Relaxed point defects in PClS2Zn4 (I-42m)

Each is one defect in a periodic cell, named by the atoms that it adds and removes. Nearby atoms may have rearranged, and its site needn't be the most stable one. Unless it was free, the lattice is the bulk crystal's, which may come from another functional.

One Cl vacancy (Cl5P6S12Zn24, charge +1), loosely relaxed in r2SCAN:
47
Lattice="2.7222 -8.1667 -5.5588 2.7222 8.1667 -5.5588 8.1667 -2.7222 5.5588" pbc="T T T"
S 5.45 -2.752 -8.405
Zn 3.802 1.634 -7.266
Zn 7.082 -1.645 -7.246
Zn 3.988 -3.97 -7.025
Cl 5.448 -5.439 -5.558
P 2.768 -2.681 -5.608
P 8.109 -2.687 -5.552
P 2.769 2.658 -5.566
P 8.147 2.676 -5.568
Cl 5.443 5.434 -5.555
Zn 9.377 -1.441 -4.157
Zn 3.997 3.926 -4.155
Zn 3.95 -6.937 -4.144
Zn 6.909 -3.966 -4.112
Zn 12.379 -3.953 -4.124
Zn 3.807 -1.659 -3.904
Zn 7.104 1.643 -3.879
S 5.45 -8.147 -2.816
S 2.731 -5.415 -2.84
S 8.171 -5.431 -2.786
S 10.844 -2.725 -2.845
S 2.723 0.01 -2.764
S 8.157 5.436 -2.787
S 5.443 -2.754 -2.731
S 8.2 -0.007 -2.733
S 5.447 2.75 -2.739
Zn 9.662 -9.672 -1.487
Zn 6.693 -6.679 -1.465
Zn 9.64 -4.184 -1.46
Zn 1.209 -1.228 -1.466
Zn 4.173 -4.235 -1.416
Zn 6.68 -1.234 -1.443
Zn 4.232 1.222 -1.445
Zn 9.702 1.237 -1.416
Zn 6.688 4.249 -1.403
Cl 8.17 -8.151 -0.004
Cl 8.166 -2.727 0.016
P 5.464 0.003 0.002
Cl 8.177 2.723 -0.007
Zn 9.661 -6.626 1.394
Zn 6.659 -4.221 1.439
Zn 4.237 -1.226 1.446
Zn 9.643 -1.242 1.442
Zn 6.685 1.232 1.462
S 8.164 -5.447 2.763
S 8.175 0.002 2.777
P 8.155 -2.724 5.543

One Cl vacancy (Cl5P6S12Zn24, charge -2, atomic moments summing to 0.6 μB), relaxed in r2SCAN:
47
Lattice="2.7222 -8.1667 -5.5588 2.7222 8.1667 -5.5588 8.1667 -2.7222 5.5588" pbc="T T T"
S 5.447 -2.701 -8.402
S 8.133 0.015 -8.333
Zn 3.948 -3.852 -7.057
Zn 6.419 -0.975 -6.772
Zn 4.431 1.002 -6.813
P 7.95 -2.499 -5.652
P 2.932 2.488 -5.638
Cl 5.44 5.441 -5.557
Cl 5.456 -5.432 -5.548
P 2.975 -2.496 -5.502
P 7.964 2.482 -5.478
Zn 4.497 -0.977 -4.374
Zn 6.434 0.97 -4.352
Zn 12.35 -3.981 -4.181
Zn 3.963 -6.919 -4.119
Zn 6.987 -3.836 -4.067
Zn 9.305 -1.561 -4.077
Zn 3.886 3.875 -4.088
S 2.727 -5.438 -2.808
S 8.184 -5.398 -2.754
S 10.893 -2.718 -2.842
S 2.757 -0.018 -2.788
S 8.156 -0.026 -2.761
S 5.431 2.721 -2.778
S 10.9 2.684 -2.799
S 8.131 5.445 -2.787
S 5.446 -2.73 -2.731
Zn 9.866 0.972 -1.571
Zn 9.643 -9.63 -1.46
Zn 6.629 -6.65 -1.465
Zn 4.284 -4.316 -1.484
Zn 9.765 -4.215 -1.46
Zn 1.247 -1.225 -1.482
Zn 4.206 1.245 -1.462
Zn 6.454 4.382 -1.532
Zn 6.691 -1.266 -1.411
Cl 8.259 -8.081 -0.08
P 5.438 0.009 0.01
Cl 8.124 2.726 0.014
Cl 8.098 -2.8 0.075
Zn 6.685 1.263 1.44
Zn 9.886 -6.496 1.482
Zn 6.481 -4.405 1.518
Zn 4.168 -1.198 1.458
Zn 9.737 -1.225 1.467
S 8.194 0.022 2.765
P 8.176 -2.712 5.524

One S vacancy (Cl6P6S11Zn24, charge +2), relaxed in r2SCAN:
47
Lattice="2.7222 -8.1667 -5.5588 2.7222 8.1667 -5.5588 8.1667 -2.7222 5.5588" pbc="T T T"
S 5.465 -2.745 -8.347
S 8.181 -0.018 -8.306
Zn 3.947 -3.97 -7.074
Zn 6.929 -1.54 -7.02
Zn 3.63 1.059 -6.658
Cl 5.47 -5.447 -5.55
P 2.779 -2.733 -5.575
P 8.171 -2.726 -5.561
P 13.552 -2.699 -5.566
Cl 10.837 0.029 -5.568
P 8.136 2.689 -5.565
P 2.751 2.766 -5.559
Cl 5.428 -0.03 -5.535
Zn 4.384 -7.263 -4.494
Zn 12.417 -4.013 -4.111
Zn 6.966 -3.941 -4.089
Zn 9.36 -1.495 -4.095
Zn 6.918 1.52 -4.056
Zn 3.888 -1.489 -4.04
Zn 3.99 3.903 -4.046
S 8.173 -5.438 -2.792
S 10.885 -2.764 -2.833
S 5.462 -2.668 -2.801
S 2.692 0.03 -2.78
S 8.178 0.015 -2.795
S 10.848 2.733 -2.762
S 5.46 2.715 -2.738
S 8.176 5.425 -2.748
Zn 9.682 -9.631 -1.514
Zn 6.648 -6.602 -1.527
Zn 9.669 -4.244 -1.484
Zn 1.178 -1.18 -1.499
Zn 6.726 -1.194 -1.454
Zn 4.245 1.193 -1.475
Zn 9.64 1.2 -1.465
Zn 6.698 4.194 -1.413
Zn 4.526 -3.741 -1.063
Cl 2.701 -2.685 0.017
Cl 8.176 -2.739 0
P 5.444 -0.027 0.003
Cl 8.189 2.7 0.014
Zn 9.232 -6.358 1.068
Zn 9.647 -1.195 1.44
Zn 6.665 1.242 1.426
Zn 6.627 -4.22 1.467
Zn 4.287 -1.223 1.533
S 8.153 0.017 2.751

One S vacancy (Cl6P6S11Zn24, charge -2), relaxed in r2SCAN:
47
Lattice="2.7222 -8.1667 -5.5588 2.7222 8.1667 -5.5588 8.1667 -2.7222 5.5588" pbc="T T T"
S 8.014 0.046 -8.392
S 5.411 -2.717 -8.299
Zn 4.7 2.768 -7.233
Zn 3.976 -4.024 -6.97
Zn 7 -1.473 -7.018
Cl 10.723 -0.139 -5.833
Cl 5.486 -5.466 -5.65
P 2.926 2.68 -5.687
P 8.156 -2.802 -5.572
P 2.72 -2.827 -5.484
P 13.545 -2.665 -5.516
Cl 5.523 -0.103 -5.387
Cl 5.385 5.606 -5.365
Zn 2.367 -6.343 -4.1
Zn 6.936 -4.052 -4.118
Zn 12.324 -3.941 -4.063
Zn 4.037 -1.577 -4.091
Zn 9.396 -1.647 -4.065
Zn 6.979 1.435 -4.133
Zn 3.886 3.988 -4.09
S 8.19 -5.528 -2.784
S 8.209 -0.051 -2.756
S 2.803 -0.023 -2.771
S 5.458 2.711 -2.822
S 5.456 -2.861 -2.72
S 10.884 -2.762 -2.727
Zn 6.58 -6.765 -1.523
Zn 9.749 -4.328 -1.493
Zn 6.672 -1.298 -1.469
Zn 6.683 4.198 -1.501
Zn 4.106 -4.39 -1.412
Zn 9.721 1.185 -1.45
Zn 4.26 1.27 -1.423
Zn 1.325 -1.117 -1.335
P 5.54 -5.473 0.027
Cl 8.239 -2.736 0.039
P 5.459 -0.05 -0.005
Cl 8.178 2.656 -0.032
Zn 9.839 -1.271 1.354
Zn 6.708 1.156 1.448
Zn 6.781 -4.268 1.463
Zn 4.133 -1.121 1.525
Zn 9.705 -6.824 1.593
S 5.433 -2.766 2.684
S 8.261 -0.072 2.709
S 8.282 -5.405 2.879
Zn 6.896 -1.565 4.008

One S vacancy (Cl6P6S11Zn24, charge +1, atomic moments summing to 0.3 μB), relaxed in r2SCAN:
47
Lattice="2.7222 -8.1667 -5.5588 2.7222 8.1667 -5.5588 8.1667 -2.7222 5.5588" pbc="T T T"
S 5.449 -2.73 -8.356
S 8.145 0.01 -8.328
Zn 3.958 -3.974 -7.053
Zn 6.931 -1.517 -7.026
Zn 3.881 1.348 -6.954
P 8.164 -2.725 -5.56
P 13.567 -2.687 -5.562
Cl 5.422 -0.024 -5.558
P 2.765 2.747 -5.593
P 8.126 2.68 -5.553
Cl 5.455 -5.454 -5.539
P 2.749 -2.788 -5.547
Cl 10.853 0.015 -5.549
Zn 4.055 -6.988 -4.199
Zn 6.957 -3.959 -4.096
Zn 12.388 -3.968 -4.11
Zn 3.909 -1.507 -4.084
Zn 9.388 -1.506 -4.097
Zn 6.905 1.478 -4.066
Zn 3.962 3.934 -4.086
S 8.165 -5.457 -2.778
S 10.872 -2.768 -2.785
S 5.46 -2.689 -2.794
S 2.716 0.015 -2.794
S 8.179 0 -2.786
S 5.444 2.729 -2.766
Zn 9.668 -9.64 -1.508
Zn 6.646 -6.641 -1.49
Zn 1.196 -1.171 -1.487
Zn 4.227 1.215 -1.471
Zn 9.664 1.221 -1.48
Zn 9.655 -4.268 -1.434
Zn 6.708 -1.207 -1.442
Zn 6.685 4.216 -1.443
Zn 4.389 -3.929 -1.228
Cl 2.71 -2.689 -0.013
Cl 8.178 -2.739 0.007
P 5.443 -0.004 0.001
Cl 8.185 2.718 -0.002
Zn 9.529 -6.659 1.377
Zn 9.682 -1.21 1.424
Zn 6.679 1.244 1.434
Zn 6.641 -4.234 1.461
Zn 4.235 -1.201 1.496
S 8.172 0.005 2.742
S 8.161 -5.437 2.782
S 5.443 -2.724 2.776

One S vacancy (Cl6P6S11Zn24, charge -1, atomic moments summing to 0.5 μB), relaxed in r2SCAN:
47
Lattice="2.7222 -8.1667 -5.5588 2.7222 8.1667 -5.5588 8.1667 -2.7222 5.5588" pbc="T T T"
S 7.995 0.066 -8.372
S 5.441 -2.69 -8.332
Zn 4.602 2.511 -7.292
Zn 4.006 -4.006 -7.027
Zn 6.978 -1.466 -6.986
Cl 10.801 -0.049 -5.667
P 2.927 2.707 -5.687
Cl 5.462 -5.456 -5.629
P 2.728 -2.853 -5.523
P 8.164 -2.766 -5.539
P 8.2 2.646 -5.515
Cl 5.482 -0.108 -5.38
Zn 6.931 -4.048 -4.12
Zn 12.346 -3.897 -4.074
Zn 3.998 -1.592 -4.097
Zn 6.936 1.395 -4.094
Zn 3.91 3.98 -4.079
Zn 2.866 -6.369 -4.017
Zn 9.393 -1.625 -4.013
S 8.188 -5.522 -2.782
S 2.788 -0.019 -2.801
S 5.454 2.717 -2.796
S 5.41 -2.883 -2.721
S 10.922 -2.725 -2.699
S 8.177 -0.054 -2.724
Zn 6.598 -6.745 -1.515
Zn 9.736 -4.306 -1.489
Zn 6.642 -1.313 -1.454
Zn 6.671 4.215 -1.469
Zn 4.114 -4.351 -1.354
Zn 1.288 -1.132 -1.409
Zn 9.7 1.201 -1.449
Zn 4.239 1.256 -1.426
P 10.85 -10.805 0.018
Cl 8.202 -2.763 0.03
P 5.443 -0.042 0
Cl 8.2 2.681 -0.03
Cl 2.695 -2.626 0.066
Zn 9.825 -1.284 1.319
Zn 6.713 1.168 1.435
Zn 9.654 -6.869 1.474
Zn 6.69 -4.242 1.474
Zn 4.112 -1.109 1.515
S 5.405 -2.72 2.72
S 8.272 -0.061 2.684
S 8.246 -5.44 2.814
Zn 6.915 -1.522 4.008

One S vacancy (Cl6P6S11Zn24, charge -3, atomic moments summing to 0.5 μB), relaxed in r2SCAN:
47
Lattice="2.7222 -8.1667 -5.5588 2.7222 8.1667 -5.5588 8.1667 -2.7222 5.5588" pbc="T T T"
Zn 5.239 1.563 -9.388
S 8.032 0.047 -8.41
S 5.391 -2.71 -8.309
Zn 4.696 2.261 -7.19
Zn 6.991 -1.468 -7.056
Zn 3.963 -3.999 -6.95
Cl 10.734 -0.086 -5.777
Cl 5.507 -5.451 -5.662
P 2.935 2.687 -5.68
P 8.168 -2.775 -5.602
P 13.532 -2.679 -5.545
P 2.701 -2.868 -5.432
Cl 5.556 -0.115 -5.369
Cl 5.348 5.626 -5.328
Zn 6.976 1.5 -4.178
Zn 6.977 -4.02 -4.124
Zn 12.29 -3.939 -4.093
Zn 4.047 -1.563 -4.128
Zn 9.412 -1.594 -4.105
Zn 3.888 4.003 -4.09
Zn 2.129 -4.064 -3.456
S 8.147 -5.552 -2.783
S 5.547 -2.763 -2.765
S 2.778 -0.022 -2.776
S 8.241 0.031 -2.812
S 5.443 2.713 -2.815
S 10.781 -2.847 -2.748
Zn 3.865 -4.188 -1.58
Zn 9.584 -9.686 -1.498
Zn 6.523 -6.744 -1.487
Zn 6.737 -1.228 -1.51
Zn 9.809 1.203 -1.511
Zn 6.689 4.206 -1.516
Zn 9.71 -4.4 -1.449
Zn 1.21 -1.161 -1.422
Zn 4.238 1.254 -1.424
P 5.355 -5.346 -0.112
Cl 8.225 -2.71 0.022
P 5.476 -0.048 -0.022
Cl 8.164 2.644 -0.048
Zn 9.827 -1.258 1.347
Zn 6.692 -4.307 1.404
Zn 4.15 -1.123 1.511
Zn 6.7 1.161 1.452
S 5.432 -2.744 2.686
S 8.246 -0.06 2.717
S 8.237 -5.408 2.772

One P vacancy (Cl6P5S12Zn24, charge +3), relaxed in r2SCAN:
47
Lattice="2.7222 -8.1667 -5.5588 2.7222 8.1667 -5.5588 8.1667 -2.7222 5.5588" pbc="T T T"
S 5.482 -2.742 -8.327
S 8.18 -0.067 -8.332
S 5.392 2.741 -8.339
Zn 3.985 1.448 -6.951
Zn 3.966 -3.932 -6.939
Zn 6.877 -1.455 -6.936
P 8.136 -2.732 -5.567
Cl 5.454 0.018 -5.56
P 2.723 2.692 -5.558
P 8.164 2.71 -5.571
Cl 5.368 5.495 -5.579
Cl 5.378 -5.508 -5.513
P 2.73 -2.668 -5.548
Zn 4.015 -1.457 -4.13
Zn 9.325 -1.513 -4.102
Zn 6.961 1.5 -4.092
Zn 3.922 3.86 -4.068
Zn 6.961 -3.913 -4.045
Zn 4.348 -6.548 -3.715
Zn 11.968 -4.357 -3.72
S 8.183 -5.444 -2.773
S 5.428 -2.711 -2.765
S 10.867 -2.673 -2.776
S 2.749 0.045 -2.768
S 8.163 -0.006 -2.79
S 5.455 2.709 -2.782
S 10.84 2.692 -2.803
S 8.144 5.388 -2.804
Zn 9.264 -9.262 -1.881
Zn 1.639 -1.65 -1.86
Zn 6.695 -6.663 -1.452
Zn 6.676 -1.22 -1.468
Zn 9.678 1.135 -1.484
Zn 6.608 4.219 -1.467
Zn 4.23 -4.197 -1.439
Zn 9.614 -4.186 -1.413
Zn 4.287 1.218 -1.449
Cl 8.238 -8.236 -0.05
Cl 8.169 -2.719 0.02
P 5.489 0.005 0.013
Cl 8.241 2.784 0.02
Zn 9.659 -6.668 1.388
Zn 6.713 -4.188 1.364
Zn 9.639 -1.278 1.403
Zn 4.222 -1.243 1.393
Zn 6.693 1.271 1.44
S 8.236 0.031 2.784

One P vacancy (Cl6P5S12Zn24, charge -3), relaxed in r2SCAN:
47
Lattice="2.7222 -8.1667 -5.5588 2.7222 8.1667 -5.5588 8.1667 -2.7222 5.5588" pbc="T T T"
Zn 5.141 -1.152 -9.91
S 5.632 -2.805 -8.249
Zn 3.897 1.504 -7.087
Zn 4.026 -3.888 -7.001
Zn 7.114 -1.467 -7.048
Cl 5.511 -5.397 -5.586
P 2.727 2.693 -5.558
P 8.212 -2.75 -5.542
Cl 5.445 -0.012 -5.538
Cl 10.825 0.028 -5.52
Cl 5.518 5.393 -5.41
Zn 3.124 -6.987 -4.407
Zn 6.894 -3.943 -4.13
Zn 9.493 -1.55 -4.107
Zn 6.959 1.433 -4.137
Zn 4.031 3.905 -4.124
Zn 3.838 -1.449 -4.007
S 11.02 -2.767 -2.879
S 10.742 2.644 -2.866
S 5.42 -8.109 -2.849
S 8.171 -5.405 -2.788
S 5.399 -2.724 -2.764
S 8.156 -0.089 -2.795
S 5.468 2.628 -2.776
S 2.634 -5.301 -2.733
S 2.612 -0.018 -2.667
S 8.221 5.463 -2.684
Zn 9.762 -4.182 -1.554
Zn 6.66 -6.709 -1.508
Zn 9.616 1.181 -1.456
Zn 6.696 4.193 -1.492
Zn 4.136 -4.184 -1.396
Zn 6.667 -1.266 -1.423
Zn 4.184 1.16 -1.446
Cl 8.103 2.647 -0.132
P 5.427 -5.466 -0.046
P 10.888 -5.411 -0.002
Cl 8.157 -2.72 0.005
P 5.43 -0.042 0.032
Zn 9.573 -6.648 1.4
Zn 6.67 1.291 1.39
Zn 6.526 -4.215 1.489
Zn 9.71 -1.203 1.536
Zn 4.254 -1.249 1.582
S 8.224 0.179 2.701
Zn 7.77 -1.532 4.337
Zn 8.471 -3.862 4.384

One P vacancy (Cl6P5S12Zn24, charge +1), relaxed in r2SCAN:
47
Lattice="2.7222 -8.1667 -5.5588 2.7222 8.1667 -5.5588 8.1667 -2.7222 5.5588" pbc="T T T"
S 5.431 -2.631 -8.472
Zn 3.955 -3.852 -7.062
Zn 6.916 -1.501 -7.059
Zn 3.935 1.479 -7.06
P 2.73 -2.66 -5.564
P 8.13 -2.728 -5.595
P 2.728 2.676 -5.555
Cl 5.324 -5.558 -5.534
Cl 5.431 0.001 -5.542
P 8.142 2.709 -5.534
Cl 5.361 5.53 -5.542
Zn 12.584 -3.748 -4.358
Zn 3.767 -7.11 -4.317
Zn 6.921 -3.941 -4.115
Zn 9.381 -1.493 -4.149
Zn 6.896 1.452 -4.097
Zn 3.956 3.939 -4.114
Zn 3.913 -1.472 -4.034
S 5.349 -8.163 -2.887
S 2.701 -5.518 -2.909
S 10.976 -2.72 -2.932
S 8.162 -5.436 -2.787
S 5.431 -2.729 -2.768
S 8.176 -0.017 -2.789
S 5.433 2.721 -2.762
S 10.878 2.777 -2.673
S 8.263 5.437 -2.661
S 2.657 0.005 -2.635
Zn 4.245 -4.329 -1.561
Zn 6.573 -6.627 -1.543
Zn 9.725 -4.196 -1.546
Zn 6.71 -1.252 -1.435
Zn 4.238 1.241 -1.391
Zn 9.641 1.192 -1.43
Zn 6.681 4.192 -1.435
Zn 9.768 -9.763 -1.254
Zn 1.156 -1.181 -1.284
Cl 8.258 -8.242 -0.006
Cl 8.178 -2.734 -0.001
P 5.503 -0.006 0.034
Cl 8.301 2.834 0.012
Zn 9.67 -6.592 1.477
Zn 6.688 -4.212 1.457
Zn 9.675 -1.252 1.491
Zn 4.301 -1.205 1.548
Zn 6.677 1.155 1.58
S 8.199 -0.078 2.918

One P vacancy (Cl6P5S12Zn24, charge +2, atomic moments summing to 0.4 μB), relaxed in r2SCAN:
47
Lattice="2.7222 -8.1667 -5.5588 2.7222 8.1667 -5.5588 8.1667 -2.7222 5.5588" pbc="T T T"
S 5.48 -2.715 -8.373
S 8.149 -0.041 -8.369
S 5.393 2.711 -8.388
Zn 3.959 -3.917 -7
Zn 6.905 -1.473 -6.976
Zn 3.977 1.465 -6.982
P 8.141 -2.742 -5.573
Cl 5.449 0.001 -5.574
P 2.725 2.7 -5.565
P 8.151 2.711 -5.579
Cl 5.392 -5.494 -5.542
Zn 3.964 -1.484 -4.1
Zn 9.344 -1.5 -4.122
Zn 6.948 1.494 -4.099
Zn 3.952 3.894 -4.102
Zn 4.158 -6.73 -3.957
Zn 6.954 -3.921 -4.049
Zn 12.152 -4.175 -3.939
S 8.18 -5.445 -2.773
S 5.428 -2.713 -2.766
S 10.896 -2.679 -2.819
S 8.17 -0.002 -2.793
S 5.449 2.712 -2.78
S 10.862 2.738 -2.765
S 8.195 5.416 -2.758
S 2.719 0.027 -2.743
Zn 1.334 -1.331 -1.558
Zn 9.587 -9.577 -1.541
Zn 6.672 -6.669 -1.473
Zn 4.209 -4.228 -1.485
Zn 9.643 -4.182 -1.456
Zn 6.682 -1.225 -1.465
Zn 9.683 1.172 -1.488
Zn 6.64 4.223 -1.478
Zn 4.269 1.211 -1.45
Cl 8.235 -8.243 -0.033
P 10.893 -5.401 -0.012
Cl 2.649 -2.659 -0.027
Cl 8.171 -2.724 0.03
P 5.486 -0.002 0.013
Cl 8.224 2.764 0.018
Zn 9.65 -6.634 1.417
Zn 6.683 -4.21 1.402
Zn 4.251 -1.237 1.442
Zn 9.655 -1.249 1.436
Zn 6.681 1.214 1.495
S 8.212 -0.013 2.823

One P vacancy (Cl6P5S12Zn24, charge -2, atomic moments summing to 0.5 μB), relaxed in r2SCAN:
47
Lattice="2.7222 -8.1667 -5.5588 2.7222 8.1667 -5.5588 8.1667 -2.7222 5.5588" pbc="T T T"
Zn 5.068 -0.934 -9.933
S 5.552 -2.74 -8.346
Zn 3.896 1.502 -7.09
Zn 4.02 -3.875 -6.998
Zn 7.052 -1.541 -7.041
Cl 5.408 -5.447 -5.562
Cl 5.44 -0.017 -5.551
P 8.16 2.687 -5.579
P 8.191 -2.779 -5.532
Cl 10.957 -0.025 -5.507
Cl 5.465 5.434 -5.472
Zn 6.868 -3.965 -4.11
Zn 9.486 -1.553 -4.117
Zn 6.937 1.42 -4.139
Zn 3.987 3.924 -4.143
Zn 3.829 -1.44 -3.99
Zn 3.618 -7.199 -3.785
S 11.064 -2.763 -2.936
S 8.185 -5.401 -2.777
S 5.401 -2.708 -2.757
S 8.182 -0.069 -2.81
S 5.431 2.641 -2.804
S 10.817 2.703 -2.773
S 8.082 5.421 -2.812
S 5.547 -8.136 -2.7
S 2.682 -5.316 -2.736
S 2.563 -0.032 -2.629
Zn 9.793 -4.161 -1.587
Zn 4.147 1.19 -1.462
Zn 9.625 1.203 -1.453
Zn 6.653 4.136 -1.468
Zn 6.788 -6.689 -1.388
Zn 4.176 -4.17 -1.384
Zn 6.686 -1.238 -1.44
Cl 8.122 2.677 -0.13
P 10.888 -5.382 -0.004
Cl 8.153 -2.712 0.008
P 5.432 0.002 -0.003
P 10.877 -0.038 -0.008
Zn 9.602 -6.615 1.43
Zn 4.191 -1.238 1.442
Zn 6.671 1.299 1.394
Zn 6.593 -4.27 1.495
Zn 9.696 -1.214 1.531
S 8.187 0.144 2.737
Zn 7.297 -1.764 3.802
Zn 8.58 -3.669 4.36

One P vacancy (Cl6P5S12Zn24, charge -4, atomic moments summing to 0.3 μB), relaxed in r2SCAN:
47
Lattice="2.7222 -8.1667 -5.5588 2.7222 8.1667 -5.5588 8.1667 -2.7222 5.5588" pbc="T T T"
Zn 5.215 -1.125 -9.859
S 5.354 2.879 -8.264
S 5.641 -2.812 -8.235
Zn 7.154 -1.494 -7.065
Zn 3.899 1.5 -7.088
Zn 4.006 -3.878 -6.994
Cl 5.555 -5.383 -5.602
P 8.227 -2.753 -5.528
Cl 5.461 -0.01 -5.542
Cl 10.807 0.028 -5.49
Cl 5.522 5.382 -5.407
Zn 3.022 -6.939 -4.419
Zn 6.913 -3.956 -4.125
Zn 9.465 -1.56 -4.06
Zn 6.966 1.444 -4.136
Zn 3.987 3.905 -4.137
Zn 3.851 -1.44 -4.015
S 11.015 -2.766 -2.869
S 10.743 2.634 -2.878
S 5.441 -8.115 -2.841
S 8.177 -5.413 -2.778
S 5.4 -2.736 -2.774
S 8.143 -0.075 -2.785
S 5.461 2.639 -2.804
S 2.637 -0.022 -2.678
S 8.221 5.452 -2.682
Zn 9.758 -4.17 -1.551
Zn 6.673 -6.731 -1.496
Zn 4.213 1.15 -1.489
Zn 9.629 1.194 -1.455
Zn 6.664 4.209 -1.526
Zn 4.15 -4.182 -1.388
Zn 6.638 -1.252 -1.442
Cl 8.051 2.617 -0.149
P 5.442 -5.471 -0.049
P 10.883 -5.396 0.003
Cl 8.134 -2.718 -0.013
P 5.41 -0.05 0.027
P 10.877 -0.044 -0.01
Zn 9.6 -6.655 1.406
Zn 6.643 1.271 1.398
Zn 6.522 -4.222 1.498
Zn 9.722 -1.216 1.548
Zn 4.267 -1.251 1.602
S 8.248 0.208 2.675
Zn 7.923 -1.508 4.301
Zn 8.314 -3.885 4.407

One Zn vacancy (Cl6P6S12Zn23, charge -2), relaxed in r2SCAN:
47
Lattice="2.7222 -8.1667 -5.5588 2.7222 8.1667 -5.5588 8.1667 -2.7222 5.5588" pbc="T T T"
S 8.148 -0.018 -8.373
S 5.437 2.699 -8.365
S 5.444 -2.708 -8.348
Zn 7.041 -1.517 -7.087
Zn 3.948 1.584 -7.073
Zn 3.987 -3.974 -6.995
Cl 5.516 -5.381 -5.692
P 8.174 -2.738 -5.546
Cl 5.443 -0.001 -5.5
Cl 10.862 0.006 -5.493
Cl 5.451 5.41 -5.504
P 2.971 -7.922 -5.412
Zn 6.902 -4.004 -4.155
Zn 12.564 -3.766 -4.118
Zn 3.931 -1.485 -4.129
Zn 9.427 -1.49 -4.127
Zn 6.93 1.484 -4.126
Zn 3.958 3.977 -4.121
S 8.153 -5.47 -2.8
S 5.42 -2.749 -2.809
S 10.889 -2.723 -2.775
S 2.708 -0.017 -2.783
S 8.166 -0.009 -2.785
S 5.442 2.713 -2.786
S 10.861 2.731 -2.778
Zn 6.613 -6.76 -1.506
Zn 4.139 -4.282 -1.498
Zn 9.663 -4.247 -1.497
Zn 6.647 -1.253 -1.5
Zn 6.675 4.211 -1.462
Zn 1.064 -1.138 -1.414
Zn 4.171 1.246 -1.429
Zn 9.636 1.246 -1.437
P 5.44 -5.464 -0.039
P 10.869 -5.461 -0.012
Cl 8.152 -2.732 0.001
P 5.436 -0.032 -0.024
P 10.871 -0.002 0.007
Cl 8.158 2.718 -0.018
Zn 6.665 1.194 1.438
Zn 9.708 -6.688 1.523
Zn 6.632 -4.252 1.451
Zn 4.205 -1.19 1.512
Zn 9.667 -1.216 1.49
S 5.462 -2.737 2.779
S 8.148 -0.003 2.781
Zn 7.041 -1.653 4.144

One interstitial Cl atom (Cl7P6S12Zn24, charge +1), relaxed in r2SCAN:
49
Lattice="2.7222 -8.1667 -5.5588 2.7222 8.1667 -5.5588 8.1667 -2.7222 5.5588" pbc="T T T"
S 5.446 -2.721 -8.332
Zn 3.932 -4.113 -7.255
Zn 6.947 -1.405 -7.046
Zn 4.049 1.527 -7.028
Cl 5.863 0.422 -5.835
Cl 5.403 -5.349 -5.605
P 8.184 -2.638 -5.602
P 2.81 2.738 -5.572
P 13.561 -2.66 -5.492
Cl 3.862 -1.536 -5.451
Zn 6.92 -3.907 -4.24
Zn 3.969 -6.9 -4.09
Zn 12.361 -3.953 -4.077
Zn 9.42 -1.461 -4.12
Zn 3.98 3.972 -4.089
Zn 7.089 1.601 -4.027
Zn 4.142 -1.298 -3.177
S 8.059 -5.482 -2.963
S 5.488 -8.145 -2.848
S 2.785 -5.342 -2.806
S 10.887 -2.687 -2.771
S 8.243 0.029 -2.763
S 5.49 2.763 -2.783
S 5.604 -2.819 -2.605
S 2.624 0.153 -2.573
Zn 9.494 -4.217 -1.743
Zn 9.664 -9.67 -1.478
Zn 6.662 -6.672 -1.489
Zn 6.687 4.266 -1.467
Zn 6.848 -1.208 -1.391
Zn 9.722 1.245 -1.436
Zn 4.257 1.389 -1.38
Zn 4.228 -4.28 -1.325
Zn 1.19 -1.225 -1.286
P 10.586 -5.708 -0.37
P 5.462 -0.008 -0.075
Cl 8.228 -8.112 0.004
Cl 2.759 -2.703 0.018
Cl 8.294 -2.737 -0.021
Cl 8.192 2.741 0.012
P 5.609 -5.397 0.054
Zn 4.276 -1.195 1.439
Zn 9.71 -1.244 1.355
Zn 6.684 1.237 1.352
Zn 9.641 -6.639 1.519
Zn 6.778 -4.128 1.487
S 8.122 -0.103 2.623
S 8.227 -5.378 2.834
S 5.462 -2.7 2.766

One interstitial Cl atom (Cl7P6S12Zn24, charge -1), loosely relaxed in r2SCAN:
49
Lattice="2.7222 -8.1667 -5.5588 2.7222 8.1667 -5.5588 8.1667 -2.7222 5.5588" pbc="T T T"
S 8.185 0.027 -8.273
S 5.687 -2.66 -8.139
Zn 3.843 -3.857 -7.303
Zn 4.018 1.601 -6.87
Zn 7.129 -1.462 -6.817
P 2.807 -2.756 -5.61
Cl 5.474 -5.49 -5.455
P 8.278 -2.858 -5.478
Cl 5.478 -0.002 -5.492
Cl 10.915 -0.035 -5.487
P 2.734 8.083 -5.489
P 8.124 2.722 -5.439
Zn 3.982 -6.941 -4.103
Zn 6.929 -4.014 -4.062
Zn 9.542 -1.638 -4.084
Zn 3.961 -1.515 -4.097
Zn 3.842 4.069 -4.141
Cl 11.056 -5.594 -4.02
Zn 6.94 1.486 -3.955
Zn 12.563 -3.856 -3.815
S 8.195 -0.182 -2.887
S 5.261 2.727 -2.9
S 2.717 -0.034 -2.766
S 2.786 -5.447 -2.735
S 5.449 -2.729 -2.75
S 8.079 -5.476 -2.639
S 10.985 -2.623 -2.589
Zn 9.736 1.086 -1.658
Zn 6.513 4.25 -1.655
Zn 9.688 -4.238 -1.452
Zn 4.18 1.275 -1.462
Zn 4.26 -4.211 -1.403
Zn 1.228 -1.28 -1.432
Zn 6.726 -1.246 -1.432
Zn 9.575 -9.805 -1.335
Zn 6.614 -6.656 -1.334
Cl 8.187 2.73 -1.342
P 5.481 0.068 -0.053
Cl 2.738 -2.71 0.019
Cl 8.157 -2.738 0.023
P 10.801 0.051 0.034
Zn 9.792 -6.704 1.421
Zn 4.232 -1.095 1.424
Zn 9.618 -1.27 1.472
Zn 6.628 -4.264 1.616
Zn 6.57 1.094 1.639
S 8.313 -5.491 2.698
S 5.375 -2.603 2.716
S 8.102 -0.23 2.907
